Relaxed surfaces of GeZn4S6 (I-42d)

Miller indices refer to the conventional cell with roughly a = 5.4 Å, c = 31.2 Å. A slab's termination, or an adsorbate's site, needn't be the most stable one. Unless it was free, the lattice is the bulk crystal's, which may come from another functional.

A (110) slab (6 Ge, 36 S and 24 Zn atoms), relaxed in r2SCAN:
66
Lattice="7.6498 0 0 -3.8249 15.3758 0 0 0 23.5546" pbc="T T F"
S 1.879 9.225 6.17
S 5.756 3.83 6.832
S 1.903 3.912 6.905
S -1.862 14.144 6.922
S 1.865 14.168 6.907
S -1.894 8.901 7.037
Zn 3.621 9.89 7.269
Zn 0.212 9.982 7.332
Zn -0.036 4.944 7.41
Zn 3.869 4.896 7.424
Ge 0.001 14.99 7.458
S -0.008 1.184 8.849
Zn 1.856 2.565 8.776
Zn 5.785 2.581 8.783
S 3.822 1.276 8.875
S 0.03 6.636 8.94
S 3.798 6.642 8.908
Ge -1.909 7.746 8.933
S 3.799 11.513 8.897
Zn -1.943 12.841 8.851
Zn 1.946 12.9 8.858
S 0.026 11.549 9.008
S 1.936 3.893 10.744
Ge 0.006 0.042 10.761
S 5.713 3.92 10.762
Zn 3.807 5.28 10.837
S -1.934 14.225 10.768
S 1.935 14.242 10.79
Zn 0.016 5.232 10.85
S -1.925 8.887 10.855
S 1.92 8.914 10.903
Zn -0.009 10.228 10.927
Zn 3.831 10.265 10.891
Zn 5.728 2.54 12.628
S 0.007 1.226 12.651
S 3.813 1.199 12.7
Zn 1.919 2.577 12.664
Zn 1.928 12.92 12.704
Zn -1.93 12.968 12.718
S 3.803 6.537 12.786
S 0.023 6.554 12.765
Ge 1.918 7.73 12.794
S -0.025 11.608 12.792
S 3.848 11.581 12.811
S 5.764 3.861 14.547
Ge 3.828 0.058 14.622
S -1.94 14.33 14.646
S 1.943 14.324 14.615
S 1.887 3.825 14.657
Zn 0.033 5.212 14.696
Zn 3.795 5.154 14.703
S 1.905 8.872 14.706
S -1.916 8.964 14.68
Zn 0.048 10.269 14.771
Zn 3.768 10.253 14.778
Ge 5.738 7.302 16.096
Zn -1.868 12.584 16.131
Zn 1.877 12.631 16.145
Zn 5.95 2.295 16.222
Zn 1.709 2.202 16.286
S 3.844 1.213 16.518
S -0.047 6.481 16.647
S 3.876 6.456 16.632
S 3.815 11.599 16.649
S 0.018 11.517 16.723
S -0.033 1.537 17.384

A (105) slab (6 Ge, 36 S and 24 Zn atoms), relaxed in r2SCAN with the first 22 atoms held:
66
Lattice="5.4093 0 0 -2.7046 20.4766 0 0 0 25.6195" pbc="T T F"
S 1.336 19.54 11.032
Zn 2.705 17.661 11.183
S 1.389 15.739 11.293
Zn 2.705 13.818 11.404
S 1.336 11.938 11.555
S 1.354 8.397 12.061
Zn 2.705 6.489 12.162
S 1.352 4.584 12.337
Zn 2.705 2.686 12.42
S 1.35 0.798 12.581
Ge 0 19.519 12.817
S -1.336 17.751 13.066
Zn 0 15.834 13.177
S -1.389 13.953 13.324
Zn 0 12.073 13.471
S -1.336 10.155 13.583
Ge 0 8.387 13.832
S 4.055 6.632 14.067
Zn 0 4.743 14.229
S 4.057 2.846 14.312
Zn 0 0.941 14.487
S 1.354 19.51 14.588
S 3.964 2.601 6.915
S 1.347 19.279 7.165
S 1.335 15.451 7.427
Zn 5.072 0.746 7.585
Zn 2.337 17.354 7.803
S 1.217 11.902 7.919
S 1.352 8.147 8.17
S 1.324 4.392 8.471
Zn 2.379 10.123 8.614
Ge 2.721 2.634 8.675
Zn 2.439 6.332 8.827
S 1.404 0.861 9.041
Zn 0.012 19.394 9.032
Zn 0.079 15.592 9.283
S -1.339 17.52 9.291
S -1.367 13.745 9.511
Ge 0.01 12.021 9.713
Zn 0.046 8.34 10.055
S -1.302 10.205 10.072
S 4.13 6.409 10.312
Zn -0.002 4.437 10.393
S 4.02 2.61 10.53
S 1.283 15.934 15.144
Zn 2.714 14.132 15.242
S 1.423 12.151 15.35
Zn 2.742 10.232 15.522
S 1.333 8.337 15.632
S 1.394 4.882 16.116
Zn 2.695 2.953 16.192
S 1.408 1.022 16.381
Zn 0.05 19.545 16.544
S -1.319 17.67 16.637
Zn -0.307 12.145 16.801
Ge 0.007 15.869 16.983
Zn -0.332 8.461 17.177
S -1.391 14.115 17.206
S 3.929 10.361 17.53
Zn 5.099 1.09 17.822
Ge -0.003 4.859 17.844
Zn 2.35 17.785 18.079
S 4.033 3.095 18.177
S 4.3 6.651 18.296
S 1.304 19.762 18.492
S 1.214 15.973 18.779

A (103) slab (6 Ge, 36 S and 24 Zn atoms), relaxed in r2SCAN with the first 26 atoms held:
66
Lattice="5.4093 0 0 -2.7046 17.3853 0 0 0 28.2222" pbc="T T F"
Zn 2.705 6.313 11.172
S -1.35 10.216 11.684
S 1.315 4.519 11.754
S 1.354 16.206 11.824
Zn 2.705 2.724 12.336
Zn 2.705 14.374 12.368
S 1.369 0.886 12.893
S 4.041 6.891 13.004
S 1.352 12.563 12.983
Zn 2.705 10.738 13.507
Ge 0 16.611 13.548
Zn 0 5.099 13.589
S 4.094 3.256 14.146
S 1.35 8.939 14.105
S -1.354 14.959 14.187
Zn 0 1.414 14.703
Ge 2.705 7.287 14.744
Zn 0 13.16 14.785
S -1.352 11.335 15.309
S 1.336 17.007 15.288
S 1.369 5.627 15.399
Zn 0 9.524 15.924
Zn 2.705 3.788 15.956
S 1.315 1.994 16.538
S 4.059 7.692 16.468
S 1.354 13.682 16.608
S 1.343 7.079 6.886
S 3.951 1.297 6.991
Zn 2.409 5.529 7.975
S 1.361 3.452 8.075
S -1.449 9.37 8.125
S 1.362 15.039 8.108
Zn 2.372 17.065 8.059
Zn 0.057 7.697 8.627
Ge 2.719 1.798 8.694
Zn 2.444 13.397 9.153
S 1.365 11.419 9.278
S 4.149 5.814 9.425
S 1.404 0.117 9.454
Zn -0.022 3.921 9.887
Ge 2.772 9.721 9.881
Zn 0.036 15.668 9.876
S 4.018 2.157 10.514
S 1.368 8.149 10.619
S -1.278 13.856 10.587
Zn 0.022 11.953 11.091
Zn 2.701 0.193 17.03
Zn 2.722 11.881 17.111
S 1.411 10.036 17.744
S -1.248 15.705 17.713
S 3.944 4.323 17.873
Zn 0.012 2.65 18.349
Zn 2.766 8.221 18.342
Ge 0.053 13.985 18.398
S 4.246 0.647 18.887
S 1.377 6.414 18.893
S -1.396 12.401 19.029
Zn 2.455 15.913 19.139
Zn -0.28 10.421 19.153
Ge 2.687 4.778 19.682
Zn 2.337 1.257 19.811
S 3.994 8.843 20.225
S 1.179 14.459 20.209
S 1.247 3.114 20.318
Zn -0.358 6.859 20.281
S 3.947 5.22 21.382

A (106) slab (12 Ge, 72 S and 48 Zn atoms), relaxed in r2SCAN with the first 66 atoms held:
132
Lattice="5.4093 0 0 0 44.7104 0 0 0 25.2638" pbc="T T F"
S 4.041 9.031 10.681
Zn 0 10.916 10.701
S 4.059 20.222 10.668
Zn 0 22.131 10.741
S 4.057 24.044 10.74
S 4.073 31.389 10.678
Zn 0 33.309 10.741
S 4.055 42.553 10.69
Zn 0 44.449 10.701
S 4.057 1.635 10.791
Zn 0 3.548 10.79
S 4.094 12.84 10.765
Zn 0 14.763 10.829
Zn 0 25.941 10.829
S 4.055 27.837 10.84
Ge 0 29.606 10.765
S 4.02 35.195 10.765
Zn 0 37.081 10.79
Ge 0 40.784 10.765
S 4.059 5.458 10.863
S 4.041 16.649 10.85
S 4.073 39.001 10.853
S 1.369 7.071 12.538
S 1.336 29.423 12.541
S 1.354 40.614 12.528
Ge 2.705 5.288 12.626
Zn 2.705 8.99 12.601
S 1.315 10.876 12.626
Ge 2.705 16.465 12.626
S 1.35 18.235 12.551
Zn 2.705 20.13 12.562
Zn 2.705 31.308 12.562
S 1.389 33.232 12.626
Zn 2.705 42.523 12.601
S 1.352 44.436 12.6
Zn 2.705 1.623 12.69
S 1.35 3.518 12.7
Zn 2.705 12.763 12.65
S 1.369 14.682 12.713
S 1.352 22.027 12.651
Zn 2.705 23.94 12.65
S 1.354 25.85 12.723
Zn 2.705 35.155 12.69
S 1.336 37.041 12.71
S 4.041 5.104 14.401
Zn 0 6.99 14.422
S 4.059 16.295 14.388
S 4.073 27.462 14.398
S 4.055 38.627 14.411
Zn 0 40.522 14.422
S 4.094 8.913 14.486
Zn 0 10.837 14.55
Zn 0 18.205 14.461
S 4.057 20.118 14.46
Zn 0 22.014 14.55
Ge 0 25.68 14.486
Zn 0 29.382 14.461
S 4.02 31.268 14.486
Zn 0 33.155 14.51
Ge 0 36.857 14.486
S 4.057 42.419 14.511
Zn 0 44.332 14.51
S 4.059 1.531 14.583
S 4.041 12.722 14.571
S 4.055 23.91 14.561
S 4.073 35.074 14.573
S 4.057 1.731 6.962
S 4.037 5.575 6.957
S 3.956 9.383 7.06
Ge 4.92 44.345 7.441
Zn 5.091 3.681 7.471
Zn 5.08 7.489 7.552
S 1.553 18.582 8.39
S 1.328 11.045 8.766
S 1.185 14.832 8.8
S 1.298 22.127 8.752
S 1.242 25.942 8.846
S 1.242 33.286 8.827
S 1.278 37.108 8.846
S 1.345 44.543 8.769
Zn 2.658 1.73 8.888
S 1.403 3.682 8.917
Zn 2.767 5.595 8.898
Ge 2.749 9.279 8.852
Ge 2.688 20.34 8.916
S 1.167 29.708 8.926
S 1.188 40.874 8.94
S 1.408 7.48 9.011
Zn 2.365 12.982 9.313
Zn 2.358 16.674 9.305
Zn 2.346 24.092 9.279
Zn 2.271 35.147 9.301
Zn 2.323 27.873 9.39
Zn 2.329 39.001 9.415
Zn 2.316 38.589 15.865
Zn 2.364 42.354 15.988
S 1.414 3.14 16.214
S 1.398 14.355 16.205
S 1.375 6.968 16.321
S 1.41 18.176 16.333
S 1.337 25.505 16.278
S 1.536 29.303 16.262
S 1.199 36.7 16.298
Ge 2.735 1.329 16.397
Zn 2.725 5.062 16.397
Ge 2.711 12.499 16.395
Zn 2.74 16.209 16.388
Zn 2.69 20.134 16.383
S 1.389 22.041 16.401
Zn 2.777 27.37 16.357
Zn 2.696 31.36 16.387
S 1.244 40.496 16.414
Zn 2.786 8.885 16.486
S 1.34 10.761 16.452
S 1.305 44.294 16.472
S 0.789 32.705 16.811
Zn 5.164 29.336 17.648
Zn 5.084 3.114 17.664
Zn 5.076 14.321 17.659
Zn 5.049 6.991 17.806
Zn 5.094 18.156 17.794
S 4.701 31.588 17.842
Zn 5.083 25.579 17.853
S 3.941 1.239 18.19
S 3.907 12.496 18.203
S 4.062 5.02 18.271
S 4.049 16.266 18.283
S 4.043 20.112 18.318
Ge 0.074 21.912 18.251
S 4.014 27.521 18.33
S 4.049 8.857 18.35
S 4.222 23.66 18.647
